Relaxed structures: Fd-3m Bi2Ir2O7(110) on Pm-3m BaZrO3(110)

1 cell of Bi2Ir2O7(110) on 3 of BaZrO3(110), with [1-10] along [1-11]; the film is strained by −0.3% and −0.3% in the plane and +0.4% along its normal. The learned potential PET-MAD placed the film on the substrate, for up to three pairs of terminations. DFT then relaxed up to 6 Å on each side of the interface, with the rest of the substrate held and the rest of the film rigid, and the same atoms of each slab alone.

The interface (21 Ba, 16 Bi, 16 Ir, 119 O and 21 Zr atoms), relaxed in r2SCAN+rVV10:
193
Lattice="4.1947 5.9322 0 -8.3894 5.9322 0 0 0 48" pbc="T T F"
O -6.289 4.788 6.789
O -2.095 4.788 6.789
O 2.1 4.788 6.789
O 0.003 2.798 7.731
O -4.192 8.73 7.731
O 0.003 8.73 7.731
Ba 0.002 0.053 7.784
Ba -4.193 5.985 7.784
Ba 0.002 5.985 7.784
Zr -2.096 3.191 7.856
Zr 2.099 3.191 7.856
Zr -2.096 9.123 7.856
O -6.291 7.266 9.178
O -2.097 7.266 9.178
O 2.098 7.266 9.178
O -2.099 4.259 9.503
O 2.096 4.259 9.503
O -2.099 10.191 9.503
Ba -4.194 2.973 10.833
Ba 0.001 2.973 10.833
O -4.194 5.914 10.786
O 0.001 5.914 10.786
Zr -6.292 5.969 10.787
Zr -2.097 5.969 10.787
Zr 2.097 5.969 10.787
Ba -4.194 8.905 10.833
O -4.194 11.846 10.786
O -2.097 1.483 12.285
O -6.292 4.449 12.285
O -2.097 4.449 12.285
O 2.097 4.449 12.285
O -6.292 7.415 12.285
O -2.097 7.415 12.285
Ba 0 0 13.768
O -4.195 2.966 13.768
Zr -2.097 2.966 13.768
O 0 2.966 13.768
Zr 2.097 2.966 13.768
Ba -4.195 5.932 13.768
Ba 0 5.932 13.768
O -4.195 8.898 13.768
Zr -2.097 8.898 13.768
O -2.097 1.483 15.251
O -6.292 4.449 15.251
O -2.097 4.449 15.251
O 2.097 4.449 15.251
O -6.292 7.415 15.251
O -2.097 7.415 15.251
O 0 0 16.735
Ba -4.195 2.966 16.735
Ba 0 2.966 16.735
Zr -6.292 5.932 16.735
O -4.195 5.932 16.735
Zr -2.097 5.932 16.735
O 0 5.932 16.735
Zr 2.097 5.932 16.735
Ba -4.195 8.898 16.735
O -2.097 1.483 18.218
O -6.292 4.449 18.218
O -2.097 4.449 18.218
O 2.097 4.449 18.218
O -6.292 7.415 18.218
O -2.097 7.415 18.218
Ba 0 0 19.701
O -4.195 2.966 19.701
Zr -2.097 2.966 19.701
O 0 2.966 19.701
Zr 2.097 2.966 19.701
Ba -4.195 5.932 19.701
Ba 0 5.932 19.701
O -4.195 8.898 19.701
Zr -2.097 8.898 19.701
O -2.097 1.483 21.184
O -6.292 4.449 21.184
O -2.097 4.449 21.184
O 2.097 4.449 21.184
O -6.292 7.415 21.184
O -2.097 7.415 21.184
Ba 0.018 2.989 22.623
O 4.19 5.931 22.631
Zr 2.1 5.958 22.625
Zr -6.283 5.932 22.694
Zr -2.125 5.928 22.692
O 0.016 5.895 22.667
O -4.204 5.951 22.663
Ba -4.191 8.861 22.653
Ba -0.058 8.894 22.681
O -2.123 4.221 23.898
O 2.156 4.399 24.077
O -6.37 7.378 24.2
O -1.995 7.365 24.182
O -2.066 10.314 24.189
O 2.077 7.35 24.273
O -4.279 8.447 25.441
Ba 0.021 0.231 25.454
Ba 0.081 5.922 25.526
O 0.042 3.034 25.555
Zr -2.053 3.109 25.584
Zr 2.156 3.154 25.621
Zr -2.312 8.816 25.728
Ba -4.572 5.819 25.914
O 0.019 8.712 25.892
O -2.197 5.029 26.306
O 2.621 4.688 26.834
O -2.866 10.39 26.891
O -2.089 7.639 27.459
O -1.956 2.828 27.773
O 0.086 5.404 28.244
Bi -0.054 8.088 28.213
O 0.287 0.732 28.259
O -4.477 4.276 28.292
Ir -4.309 10.639 28.28
Bi -2.037 4.97 28.415
Ir -6.42 7.705 28.531
O -4.753 8.775 28.547
O 0.768 3.025 29.208
O -5.134 6.518 29.174
O 2.815 5.229 29.697
O -2.991 10.219 29.721
Bi -1.174 1.771 29.777
Bi -3.151 7.808 29.808
Ir -5.263 4.767 30.034
Ir 0.879 4.82 29.99
O -0.97 4.24 30.44
O -0.935 8.751 30.417
O -3.471 5.315 30.542
O 0.812 6.717 30.466
O -4.19 8.412 31.638
O -0.116 1.144 31.66
O 1.627 4.243 31.814
O -6.029 5.305 31.838
Bi -4.294 10.704 31.797
O -2.578 2.814 31.88
Ir -2.199 4.763 31.892
O -1.786 6.715 31.924
Ir -0.079 7.723 31.886
Bi -6.378 7.736 32.005
O -0.96 4.289 33.343
O -3.416 5.248 33.339
O 0.77 6.733 33.341
O -0.955 8.728 33.337
Bi -1.144 1.811 33.657
Ir -5.332 4.764 33.66
Ir 0.957 4.767 33.662
Bi -3.23 7.722 33.657
O 1.143 2.8 33.982
O 2.872 5.245 33.984
O -5.521 6.728 33.981
O -3.057 10.222 33.979
O 0.278 0.795 35.49
O -2.182 2.535 35.492
O -4.656 4.286 35.49
Bi -2.187 4.764 35.503
O 0.284 5.245 35.491
O -2.194 6.993 35.493
Ir -6.382 7.73 35.489
Bi -0.091 7.73 35.495
O -4.649 8.73 35.49
Ir -4.287 10.697 35.489
O 1.099 2.801 36.922
O 2.853 5.287 36.922
O -5.477 6.729 36.926
O -3.037 10.176 36.926
Bi -1.048 1.727 37.318
Ir -5.341 4.772 37.284
Ir 0.967 4.758 37.284
Bi -3.328 7.803 37.32
O -0.947 4.273 37.61
O -3.431 5.251 37.612
O 0.778 6.72 37.623
O -0.964 8.74 37.618
O 1.658 4.263 39.087
Ir -2.187 4.758 39.089
O -6.032 5.275 39.085
Ir -0.096 7.73 39.107
O -2.53 2.774 39.186
O -1.852 6.741 39.185
O -0.233 1.154 39.452
Bi -6.384 7.734 39.543
O -4.142 8.37 39.461
Bi -4.285 10.697 39.556
O -0.938 4.29 40.516
O -3.442 5.235 40.509
O 0.751 6.703 40.535
O -0.965 8.761 40.515
Ir -5.322 4.749 40.766
Ir 0.937 4.78 40.764
Bi -1.373 1.988 41.021
Bi -3.026 7.493 41.023
O 1.028 2.867 41.192
O 2.766 5.309 41.196
O -5.393 6.661 41.198
O -2.953 10.187 41.205

The strained slab of Fd-3m Bi2Ir2O7(110) alone (16 Bi, 16 Ir and 56 O atoms), relaxed in r2SCAN+rVV10:
88
Lattice="4.1947 5.9322 0 -8.3894 5.9322 0 0 0 26.88" pbc="T T F"
Bi -0.095 7.729 6.6
O -2.199 2.456 7.177
O -2.135 7.185 7.162
Bi -2.219 4.753 7.32
O -4.402 3.891 7.367
O -0.005 5.634 7.364
O -7.905 6.608 7.989
Ir -6.374 7.742 8.031
O -4.852 8.885 7.985
Ir -4.287 10.715 8.017
O 0.801 3.181 8.284
O 2.459 5.558 8.326
O -5.147 6.375 8.255
O -2.651 9.959 8.377
Bi -1.345 1.86 9.028
Ir -5.157 4.614 9.045
Ir 0.783 4.949 9.036
Bi -3.014 7.702 9.017
O -3.316 5.2 9.434
O -1.046 4.333 9.451
O 0.816 6.796 9.613
O -1.016 8.708 9.654
O -0.189 1.025 10.948
O 1.636 4.32 10.881
O -5.942 5.3 10.877
O -4.283 8.382 10.948
O -2.576 2.832 11.021
Ir -2.187 4.771 10.991
O -1.796 6.71 11.018
Ir -0.09 7.737 11.039
Bi -6.389 7.629 11.068
Bi -4.396 10.655 11.108
O -0.965 4.287 12.48
O -3.421 5.245 12.477
O 0.765 6.731 12.479
O -0.96 8.726 12.476
Bi -1.149 1.809 12.795
Ir -5.337 4.762 12.798
Ir 0.953 4.764 12.8
Bi -3.235 7.72 12.795
O 1.138 2.798 13.12
O 2.867 5.242 13.122
O -5.526 6.726 13.119
O -3.062 10.22 13.117
O 0.273 0.793 14.628
O -2.187 2.533 14.63
O -4.661 4.284 14.628
Bi -2.192 4.762 14.641
O 0.279 5.242 14.629
O -2.199 6.991 14.631
Ir -6.387 7.728 14.627
Bi -0.096 7.728 14.632
O -4.654 8.728 14.628
Ir -4.292 10.694 14.627
O 1.094 2.799 16.06
O 2.849 5.285 16.06
O -5.481 6.727 16.064
O -3.042 10.174 16.064
Ir -5.346 4.769 16.422
Ir 0.962 4.756 16.422
Bi -1.052 1.725 16.456
Bi -3.332 7.801 16.458
O -0.952 4.271 16.748
O -3.436 5.248 16.75
O 0.773 6.717 16.761
O -0.969 8.738 16.756
O 1.653 4.261 18.225
Ir -2.192 4.756 18.227
O -6.037 5.273 18.223
Ir -0.101 7.728 18.245
O -2.535 2.772 18.324
O -1.857 6.739 18.323
O -0.238 1.152 18.59
O -4.147 8.368 18.599
Bi -6.389 7.731 18.681
Bi -4.29 10.694 18.694
O -3.447 5.233 19.647
O -0.943 4.288 19.654
O 0.746 6.7 19.673
O -0.97 8.759 19.653
Ir -5.327 4.747 19.904
Ir 0.932 4.777 19.902
Bi -1.378 1.985 20.159
Bi -3.031 7.491 20.16
O 1.023 2.865 20.331
O 2.761 5.307 20.334
O -5.398 6.659 20.336
O -2.958 10.185 20.343

The interface (21 Ba, 16 Bi, 16 Ir, 119 O and 21 Zr atoms), relaxed in r2SCAN+rVV10:
193
Lattice="4.1947 5.9322 0 -8.3894 5.9322 0 0 0 48" pbc="T T F"
O -6.289 4.788 6.625
O -2.095 4.788 6.625
O 2.1 4.788 6.625
Ba 0.002 0.053 7.619
O 0.003 2.798 7.567
Ba -4.193 5.985 7.619
Ba 0.002 5.985 7.619
O -4.192 8.73 7.567
O 0.003 8.73 7.567
Zr -2.096 3.191 7.692
Zr 2.099 3.191 7.692
Zr -2.096 9.123 7.692
O -6.291 7.266 9.013
O -2.097 7.266 9.013
O 2.098 7.266 9.013
O -2.099 4.259 9.339
O 2.096 4.259 9.339
O -2.099 10.191 9.339
O -4.194 5.914 10.621
O 0.001 5.914 10.621
Zr -6.292 5.969 10.623
Zr -2.097 5.969 10.623
Zr 2.097 5.969 10.623
O -4.194 11.846 10.621
Ba -4.194 2.973 10.669
Ba 0.001 2.973 10.669
Ba -4.194 8.905 10.669
O -2.097 1.483 12.121
O -6.292 4.449 12.121
O -2.097 4.449 12.121
O 2.097 4.449 12.121
O -6.292 7.415 12.121
O -2.097 7.415 12.121
Ba 0 0 13.604
O -4.195 2.966 13.604
Zr -2.097 2.966 13.604
O 0 2.966 13.604
Zr 2.097 2.966 13.604
Ba -4.195 5.932 13.604
Ba 0 5.932 13.604
O -4.195 8.898 13.604
Zr -2.097 8.898 13.604
O -2.097 1.483 15.087
O -6.292 4.449 15.087
O -2.097 4.449 15.087
O 2.097 4.449 15.087
O -6.292 7.415 15.087
O -2.097 7.415 15.087
O 0 0 16.57
Ba -4.195 2.966 16.57
Ba 0 2.966 16.57
Zr -6.292 5.932 16.57
O -4.195 5.932 16.57
Zr -2.097 5.932 16.57
O 0 5.932 16.57
Zr 2.097 5.932 16.57
Ba -4.195 8.898 16.57
O -2.097 1.483 18.053
O -6.292 4.449 18.053
O -2.097 4.449 18.053
O 2.097 4.449 18.053
O -6.292 7.415 18.053
O -2.097 7.415 18.053
Ba 0 0 19.536
O -4.195 2.966 19.536
Zr -2.097 2.966 19.536
O 0 2.966 19.536
Zr 2.097 2.966 19.536
Ba -4.195 5.932 19.536
Ba 0 5.932 19.536
O -4.195 8.898 19.536
Zr -2.097 8.898 19.536
O -2.097 1.483 21.019
O -6.292 4.449 21.019
O -2.097 4.449 21.019
O 2.097 4.449 21.019
O -6.292 7.415 21.019
O -2.097 7.415 21.019
Ba -0.048 2.967 22.477
Zr -6.288 5.923 22.475
O -4.195 5.946 22.531
Zr -2.068 5.942 22.53
O 0 5.925 22.462
Zr 2.073 5.989 22.503
Ba -4.153 8.891 22.466
O -4.193 11.841 22.49
Ba -4.155 2.958 22.553
O -2.057 4.227 23.715
O -2.156 10.302 23.939
O 2.146 4.373 23.954
O -6.342 7.283 24.097
O 2.082 7.295 24.061
O -2.065 7.398 24.081
Ba -4.205 11.836 25.269
O -0.046 2.71 25.378
O -4.124 3.03 25.412
Zr 2.05 3.023 25.356
Ba -4.271 5.907 25.393
Zr -2.053 8.972 25.527
Zr -2.016 3.382 25.556
O -4.225 8.72 25.583
Ba 0.149 6.198 25.664
O -2.014 5.182 26.145
O -6.42 4.86 26.608
O 1.685 4.166 26.902
O -1.82 8.365 27.595
O -3.987 4.638 27.95
O -1.234 3.521 28.052
O 0.404 6.25 28.23
Ir -5.845 4.332 28.447
Bi -3.879 7.699 28.375
Bi -1.143 1.186 28.486
Ir 0.656 4.284 28.595
O -3.512 9.786 28.948
O 0.778 2.325 28.973
O -5.839 6.207 28.971
O 2.349 5.001 29.232
Bi -2.676 4.289 29.599
O -2.692 6.681 29.862
O -2.418 1.991 30.009
Bi -0.396 7.093 30.075
O -5.111 3.738 30.195
O -0.072 0.34 30.337
O -0.184 4.723 30.308
O -5.006 8.26 30.347
Ir -6.716 7.219 30.366
Ir -4.691 10.243 30.427
O 0.787 2.312 31.82
O -5.84 6.202 31.815
O -3.393 9.663 31.811
O 2.501 4.776 31.901
Bi -3.528 7.139 32.027
Bi -1.535 1.447 32.087
Ir -5.675 4.228 32.094
Ir 0.575 4.282 32.13
O -3.762 4.702 32.388
O 0.374 6.242 32.377
O -1.312 8.213 32.423
O -1.306 3.75 32.451
O -0.453 0.549 33.906
O -2.908 2.286 33.903
O 1.279 3.775 33.903
Ir -2.546 4.253 33.902
O -6.365 4.733 33.904
O -2.176 6.216 33.903
Bi -6.74 7.218 33.908
Ir -0.447 7.218 33.902
O -4.636 7.956 33.905
Bi -4.641 10.184 33.916
O -1.317 3.777 35.413
O -3.773 4.736 35.409
O 0.413 6.221 35.411
O -1.312 8.216 35.408
Bi -1.5 1.3 35.727
Ir -5.688 4.253 35.73
Ir 0.601 4.255 35.732
Bi -3.586 7.21 35.727
O -3.414 9.71 36.05
O 0.787 2.288 36.052
O 2.515 4.733 36.054
O -5.877 6.217 36.051
Bi -2.546 4.251 37.472
Bi -0.449 7.216 37.469
O -0.055 0.267 37.552
O -2.525 2.009 37.584
O -5.024 3.776 37.56
O -0.066 4.722 37.562
O -2.568 6.489 37.584
Ir -6.739 7.22 37.551
O -5.029 8.234 37.559
Ir -4.64 10.184 37.551
O 0.823 2.259 39.097
O 2.558 4.701 39.098
O -5.92 6.246 39.099
O -3.45 9.731 39.104
Ir 0.643 4.226 39.434
Ir -5.726 4.28 39.434
Bi -1.47 1.275 39.564
Bi -3.614 7.242 39.564
O -1.264 3.701 39.708
O -3.827 4.81 39.702
O 0.508 6.195 39.705
O -1.392 8.243 39.709
Ir -2.547 4.255 41.046
Ir -0.442 7.214 41.045
O -2.968 2.33 41.137
O -2.115 6.175 41.15
Bi -6.741 7.15 41.146
Bi -4.703 10.158 41.147
O 1.363 3.744 41.169
O -6.417 4.8 41.171
O -0.51 0.553 41.349
O -4.614 7.901 41.352

The strained slab of Fd-3m Bi2Ir2O7(110) alone (16 Bi, 16 Ir and 56 O atoms), relaxed in r2SCAN+rVV10:
88
Lattice="4.1947 5.9322 0 -8.3894 5.9322 0 0 0 26.88" pbc="T T F"
O -1.178 3.623 6.897
O -3.853 4.669 6.86
O 0.408 6.108 6.86
O -1.473 8.281 6.896
Bi -1.124 1.258 7.039
Bi -3.719 7.547 7.039
Ir 0.667 4.235 7.359
Ir -5.705 4.293 7.357
O 0.862 2.294 7.548
O -3.405 9.762 7.548
O 2.509 4.749 7.564
O -5.838 6.199 7.561
Bi -2.557 4.236 8.483
Bi -0.435 7.184 8.482
O -2.4 1.9 8.626
O -2.691 6.555 8.626
O -0.07 0.328 8.913
O -4.949 8.227 8.913
O -4.97 3.732 9.011
O -0.105 4.742 9.011
Ir -6.687 7.208 8.988
Ir -4.645 10.214 8.989
O 0.814 2.301 10.461
O 2.514 4.769 10.474
O -5.819 6.21 10.474
O -3.382 9.715 10.461
Bi -1.563 1.346 10.731
Bi -3.489 7.161 10.731
Ir -5.655 4.242 10.799
Ir 0.604 4.266 10.799
O -1.283 3.743 11.137
O -3.76 4.748 11.123
O 0.451 6.222 11.124
O -1.323 8.221 11.136
O -0.435 0.55 12.582
O -2.89 2.287 12.58
O 1.297 3.775 12.58
Ir -2.528 4.253 12.579
O -6.347 4.733 12.58
O -2.158 6.216 12.579
Bi -6.721 7.219 12.584
Ir -0.428 7.219 12.579
O -4.617 7.956 12.582
Bi -4.623 10.185 12.593
O -1.299 3.778 14.089
O -3.755 4.736 14.086
O 0.431 6.222 14.088
O -1.294 8.217 14.084
Bi -1.482 1.3 14.404
Ir -5.67 4.253 14.407
Ir 0.619 4.255 14.409
Bi -3.568 7.211 14.404
O 0.805 2.289 14.729
O 2.534 4.733 14.731
O -5.859 6.217 14.728
O -3.395 9.711 14.726
Bi -2.528 4.251 16.148
Bi -0.43 7.216 16.146
O -0.037 0.267 16.229
O -5.005 3.776 16.236
O -0.048 4.722 16.239
Ir -6.721 7.22 16.227
O -5.011 8.235 16.236
Ir -4.622 10.185 16.228
O -2.507 2.009 16.261
O -2.55 6.489 16.26
O 0.842 2.259 17.774
O 2.576 4.702 17.774
O -5.902 6.246 17.775
O -3.432 9.731 17.78
Ir 0.661 4.226 18.11
Ir -5.708 4.281 18.111
Bi -1.451 1.275 18.24
Bi -3.596 7.242 18.241
O -1.245 3.701 18.385
O -3.809 4.81 18.379
O 0.526 6.195 18.381
O -1.374 8.243 18.386
Ir -2.529 4.255 19.722
Ir -0.424 7.214 19.722
O -2.95 2.331 19.813
O 1.382 3.744 19.846
O -6.399 4.8 19.848
O -2.096 6.175 19.826
Bi -6.723 7.15 19.823
Bi -4.685 10.159 19.823
O -0.492 0.553 20.026
O -4.595 7.901 20.029

The interface (21 Ba, 16 Bi, 16 Ir, 119 O and 21 Zr atoms), relaxed in r2SCAN+rVV10:
193
Lattice="4.1947 5.9322 0 -8.3894 5.9322 0 0 0 50.4" pbc="T T F"
O -6.289 4.788 7.094
O -2.095 4.788 7.094
O 2.1 4.788 7.094
O 0.003 2.798 8.036
O -4.192 8.73 8.036
O 0.003 8.73 8.036
Ba 0.002 0.053 8.088
Ba -4.193 5.985 8.088
Ba 0.002 5.985 8.088
Zr -2.096 3.191 8.161
Zr 2.099 3.191 8.161
Zr -2.096 9.123 8.161
O -6.291 7.266 9.482
O -2.097 7.266 9.482
O 2.098 7.266 9.482
O -2.099 4.259 9.808
O 2.096 4.259 9.808
O -2.099 10.191 9.808
Ba -4.194 2.973 11.138
Ba 0.001 2.973 11.138
O -4.194 5.914 11.091
O 0.001 5.914 11.091
Zr -6.292 5.969 11.092
Zr -2.097 5.969 11.092
Zr 2.097 5.969 11.092
Ba -4.194 8.905 11.138
O -4.194 11.846 11.091
O -2.097 1.483 12.59
O -6.292 4.449 12.59
O -2.097 4.449 12.59
O 2.097 4.449 12.59
O -6.292 7.415 12.59
O -2.097 7.415 12.59
Ba 0 0 14.073
O -4.195 2.966 14.073
Zr -2.097 2.966 14.073
O 0 2.966 14.073
Zr 2.097 2.966 14.073
Ba -4.195 5.932 14.073
Ba 0 5.932 14.073
O -4.195 8.898 14.073
Zr -2.097 8.898 14.073
O -2.097 1.483 15.556
O -6.292 4.449 15.556
O -2.097 4.449 15.556
O 2.097 4.449 15.556
O -6.292 7.415 15.556
O -2.097 7.415 15.556
O 0 0 17.039
Ba -4.195 2.966 17.039
Ba 0 2.966 17.039
Zr -6.292 5.932 17.039
O -4.195 5.932 17.039
Zr -2.097 5.932 17.039
O 0 5.932 17.039
Zr 2.097 5.932 17.039
Ba -4.195 8.898 17.039
O -2.097 1.483 18.522
O -6.292 4.449 18.522
O -2.097 4.449 18.522
O 2.097 4.449 18.522
O -6.292 7.415 18.522
O -2.097 7.415 18.522
Ba 0 0 20.005
O -4.195 2.966 20.005
Zr -2.097 2.966 20.005
O 0 2.966 20.005
Zr 2.097 2.966 20.005
Ba -4.195 5.932 20.005
Ba 0 5.932 20.005
O -4.195 8.898 20.005
Zr -2.097 8.898 20.005
O -2.097 1.483 21.488
O -6.292 4.449 21.488
O -2.097 4.449 21.488
O 2.097 4.449 21.488
O -6.292 7.415 21.488
O -2.097 7.415 21.488
Ba -4.145 2.944 22.876
O -4.19 5.98 22.924
Ba -0.004 2.958 22.984
O -0.018 5.909 22.972
Zr 2.092 5.923 23.024
Zr -6.28 5.963 22.959
Zr -2.111 5.96 22.964
Ba -4.253 8.916 22.972
O -4.192 11.835 22.992
O -1.993 10.167 24.183
O -2.196 4.315 24.3
O 2.067 4.357 24.441
O -6.286 7.315 24.528
O -2.08 7.282 24.616
O 2.047 7.3 24.569
O -0.091 2.809 25.833
Zr -2.013 9.075 25.765
Zr -2.132 3.184 25.909
Ba 0.032 5.919 25.948
Zr 2 2.922 26.036
Ba 4.112 5.95 25.986
O -4.135 8.88 25.95
Ba -4.097 6.053 26.11
O -0.001 8.68 26.075
O -6.181 4.825 26.853
O -1.993 4.719 27.073
O 1.777 4.485 27.362
O -6.402 7.528 27.59
O -4.101 11.173 28.474
Ir -6.358 5.729 28.638
Bi -4.072 8.836 28.662
O -4.434 6.226 28.883
Bi 0.778 3.643 29.246
O -2.089 9.826 29.223
O -5.61 9.279 30.077
O -0.996 2.175 30.173
O 0.668 5.504 30.302
O -3.642 3.872 30.405
Ir -3.316 5.8 30.4
Bi 3.308 6.005 30.427
O -6.926 6.361 30.413
O -2.906 7.801 30.433
Ir -1.13 8.842 30.561
O -1.937 5.352 31.825
O -4.401 6.298 31.927
O -0.197 7.784 31.919
Bi -1.982 2.943 31.976
O -1.991 9.781 31.983
Ir -6.301 5.803 32.211
Ir -0.005 5.83 32.184
Bi -4.535 8.784 32.166
O 0.136 3.869 32.51
O 1.877 6.333 32.532
O -4.048 11.353 32.513
O -6.452 7.746 32.624
O -3.306 8.091 33.887
O -0.728 1.873 34.014
Ir 0.987 2.867 34.018
O -3.178 3.579 33.963
O 2.715 3.89 34.013
O -5.623 5.33 34.033
Bi -3.164 5.813 34.032
Ir 3.097 5.857 34.012
O -0.702 6.288 34.004
Bi -1.069 8.754 34.022
O 0.145 3.857 35.504
O 1.879 6.309 35.506
O -6.519 7.795 35.508
O -4.054 11.283 35.509
Bi -2.129 2.852 35.824
Ir -6.331 5.828 35.829
Ir -0.036 5.826 35.827
Bi -4.238 8.805 35.824
O -1.956 5.351 36.146
O -0.225 7.79 36.148
O -1.951 9.794 36.149
O -4.417 6.306 36.151
Bi 1.039 2.83 37.62
O 0.661 5.331 37.63
Bi 3.149 5.808 37.634
O -2.816 7.785 37.628
O -1.122 2.139 37.722
O -3.579 3.877 37.67
Ir -3.191 5.843 37.65
O -7.002 6.301 37.668
Ir -1.11 8.792 37.653
O -5.242 9.502 37.731
O -4.418 6.315 39.15
O -1.985 9.807 39.126
O -1.975 5.348 39.156
O -0.24 7.805 39.158
Bi -2.261 2.935 39.47
Ir -6.3 5.809 39.518
Ir -0.032 5.817 39.458
O 0.109 3.845 39.737
O 1.873 6.342 39.748
Bi -4.239 8.834 39.703
O -6.482 7.792 39.833
O -4.05 11.284 39.856
Ir 0.965 2.963 41.223
O 2.655 3.934 41.222
O -0.773 6.33 41.209
O -5.577 5.3 41.291
Bi -3.295 5.855 41.346
Ir 2.96 5.862 41.269
O -0.777 1.919 41.416
Bi -1.149 8.771 41.427
O -3.08 3.489 41.548
O -3.243 8.05 41.57
O 0.142 3.928 42.718
O 1.782 6.285 42.743
Ir -0.106 5.902 42.941
Bi -1.879 2.961 43.187
O -1.956 5.259 43.269
O -0.334 7.79 43.287

The strained slab of Fd-3m Bi2Ir2O7(110) alone (16 Bi, 16 Ir and 56 O atoms), relaxed in r2SCAN+rVV10:
88
Lattice="4.1947 5.9322 0 -8.3894 5.9322 0 0 0 28.8" pbc="T T F"
O -6.409 7.758 6.844
O -4.075 11.289 7.122
Bi -4.338 8.553 7.224
Ir -6.361 5.819 7.374
O -4.432 6.287 7.605
O -1.828 9.882 7.62
Bi 0.735 3.595 7.865
O -5.57 9.458 8.748
O -0.626 2.34 8.842
Bi 3.328 6.029 8.945
O 0.491 5.397 9.049
O -2.97 7.889 9.01
O -3.646 3.927 9.105
Ir -3.317 5.862 9.133
O -7.003 6.296 9.123
Ir -1.167 8.931 9.108
O -0.345 7.795 10.545
O -1.968 5.335 10.56
O -4.412 6.351 10.641
O -1.998 9.806 10.615
Bi -1.945 2.96 10.679
Bi -4.543 8.842 10.835
Ir -6.318 5.815 10.909
Ir -0.056 5.843 10.882
O -4.092 11.345 11.149
O 1.814 6.35 11.237
O 0.066 3.903 11.283
O -6.485 7.765 11.299
O -3.138 3.573 12.564
O -3.297 8.113 12.555
Bi -1.069 8.735 12.615
O -0.747 1.881 12.692
Ir 0.976 2.873 12.71
O 2.695 3.901 12.685
O -5.633 5.364 12.717
Bi -3.194 5.828 12.726
Ir 3.067 5.862 12.678
O -0.711 6.342 12.694
O 0.134 3.871 14.182
O 1.868 6.323 14.184
O -6.53 7.808 14.186
O -4.066 11.296 14.187
Bi -2.14 2.865 14.502
Ir -6.342 5.842 14.507
Ir -0.047 5.84 14.504
Bi -4.249 8.819 14.501
O -1.967 5.365 14.824
O -4.428 6.32 14.829
O -0.237 7.804 14.825
O -1.962 9.807 14.827
Bi 1.028 2.844 16.298
O -3.59 3.89 16.348
O 0.65 5.345 16.308
Bi 3.138 5.822 16.311
Ir -3.202 5.856 16.328
O -7.013 6.315 16.346
O -2.827 7.799 16.306
Ir -1.121 8.806 16.331
O -1.133 2.153 16.4
O -5.253 9.516 16.409
O -1.986 5.361 17.834
O -4.429 6.329 17.828
O -0.251 7.819 17.836
O -1.996 9.82 17.803
Bi -2.272 2.949 18.148
Ir -0.043 5.83 18.136
Ir -6.311 5.823 18.195
O 0.098 3.859 18.415
O 1.862 6.356 18.426
Bi -4.25 8.848 18.381
O -6.494 7.806 18.511
O -4.061 11.297 18.534
Ir 0.954 2.977 19.901
O 2.644 3.947 19.9
Ir 2.949 5.876 19.947
O -0.785 6.343 19.887
O -5.589 5.313 19.969
Bi -3.306 5.868 20.023
O -0.788 1.933 20.094
Bi -1.16 8.785 20.105
O -3.091 3.503 20.226
O -3.254 8.063 20.247
O 0.131 3.942 21.396
O 1.77 6.299 21.421
Ir -0.117 5.915 21.619
Bi -1.89 2.975 21.865
O -1.967 5.273 21.947
O -0.345 7.804 21.964
